Relaxed point defects in Nb3Sb (Pm-3n)

Each is one defect in a periodic cell, named by the atoms that it adds and removes. Nearby atoms may have rearranged, and its site needn't be the most stable one. Unless it was free, the lattice is the bulk crystal's, which may come from another functional.

One Nb vacancy (Nb47Sb16), relaxed in r2SCAN:
63
Lattice="10.5619 0 0 0 10.5619 0 0 0 10.5619" pbc="T T T"
Sb 0.02 0 0.021
Sb 5.288 0 0.003
Nb 7.921 1.317 0.002
Nb 2.646 3.96 0.003
Nb 7.926 3.959 0.004
Sb 5.284 5.281 0.001
Nb 2.646 6.602 0.003
Nb 7.926 6.603 0.004
Nb 7.921 9.244 0.002
Nb 5.282 2.638 1.323
Nb 10.537 2.659 1.316
Nb 5.282 7.923 1.323
Nb 10.537 7.903 1.316
Nb 3.919 0 2.64
Nb 6.601 0 2.64
Nb 9.283 0 2.64
Sb 2.621 2.62 2.64
Sb 7.914 2.638 2.64
Nb 1.324 5.281 2.64
Nb 3.95 5.281 2.64
Nb 6.596 5.281 2.64
Nb 9.241 5.281 2.64
Sb 2.621 7.942 2.64
Sb 7.914 7.924 2.64
Nb 5.282 2.638 3.958
Nb 10.537 2.659 3.965
Nb 5.282 7.923 3.958
Nb 10.537 7.903 3.965
Sb 0.02 0 5.26
Sb 5.288 0 5.278
Nb 2.665 1.324 5.299
Nb 7.921 1.317 5.279
Nb 2.646 3.96 5.278
Nb 7.926 3.959 5.277
Sb 0.002 5.281 5.283
Sb 5.284 5.281 5.28
Nb 2.646 6.602 5.278
Nb 7.926 6.603 5.277
Nb 2.665 9.238 5.299
Nb 7.921 9.244 5.279
Nb 5.276 2.636 6.599
Nb 10.556 2.638 6.601
Nb 5.276 7.926 6.599
Nb 10.556 7.924 6.601
Nb 1.316 0 7.921
Nb 3.961 0 7.921
Nb 6.607 0 7.921
Nb 9.252 0 7.921
Sb 2.639 2.643 7.921
Sb 7.918 2.639 7.921
Nb 1.32 5.281 7.921
Nb 3.965 5.281 7.921
Nb 6.601 5.281 7.921
Nb 9.238 5.281 7.921
Sb 2.639 7.919 7.921
Sb 7.918 7.923 7.921
Nb 5.276 2.636 9.244
Nb 10.556 2.638 9.242
Nb 5.276 7.926 9.244
Nb 10.556 7.924 9.242
Nb 2.665 1.324 10.544
Nb 2.665 9.238 10.544
Sb 0.002 5.281 10.56

One Sb vacancy (Nb48Sb15), relaxed in r2SCAN:
63
Lattice="10.5619 0 0 0 10.5619 0 0 0 10.5619" pbc="T T T"
Sb 5.288 0 0.006
Nb 2.631 3.957 0.009
Nb 7.932 3.955 0.001
Sb 5.28 5.281 0.01
Nb 2.631 6.605 0.009
Nb 7.932 6.608 0.001
Nb 0.02 0 0.052
Nb 5.273 2.641 1.328
Nb 0.001 2.65 1.301
Nb 0.001 7.912 1.301
Nb 5.273 7.922 1.328
Nb 3.888 0 2.627
Nb 6.591 0 2.625
Nb 9.326 0 2.574
Sb 7.919 2.634 2.632
Nb 6.606 5.281 2.643
Sb 7.919 7.929 2.632
Sb 2.623 2.627 2.658
Nb 1.322 5.281 2.665
Nb 3.95 5.281 2.651
Nb 9.251 5.281 2.657
Sb 2.623 7.935 2.658
Nb 5.287 2.643 3.957
Nb 10.531 2.654 3.968
Nb 5.287 7.919 3.957
Nb 10.531 7.908 3.968
Sb 0.039 0 5.234
Sb 5.296 0 5.273
Nb 2.683 1.317 5.317
Nb 7.927 1.315 5.275
Nb 2.652 3.957 5.29
Nb 7.931 3.952 5.272
Sb 0.007 5.281 5.291
Sb 5.29 5.281 5.288
Nb 2.652 6.606 5.29
Nb 7.931 6.611 5.272
Nb 2.683 9.245 5.317
Nb 7.927 9.247 5.275
Nb 0.002 2.616 6.607
Nb 5.278 2.633 6.608
Nb 0.002 7.946 6.607
Nb 5.278 7.929 6.608
Nb 3.955 0 7.925
Nb 6.612 0 7.936
Nb 9.262 0 7.899
Sb 2.637 2.643 7.934
Sb 7.919 2.642 7.914
Nb 1.321 5.281 7.914
Nb 3.961 5.281 7.927
Nb 6.609 5.281 7.932
Nb 9.247 5.281 7.912
Sb 2.637 7.919 7.934
Sb 7.919 7.92 7.914
Nb 1.277 0 7.985
Nb 5.279 2.647 9.251
Nb 10.542 2.625 9.274
Nb 5.279 7.915 9.251
Nb 10.542 7.937 9.274
Nb 2.645 1.303 10.55
Nb 2.645 9.259 10.55
Nb 7.944 1.295 10.556
Sb 10.559 5.281 10.56
Nb 7.944 9.268 10.556
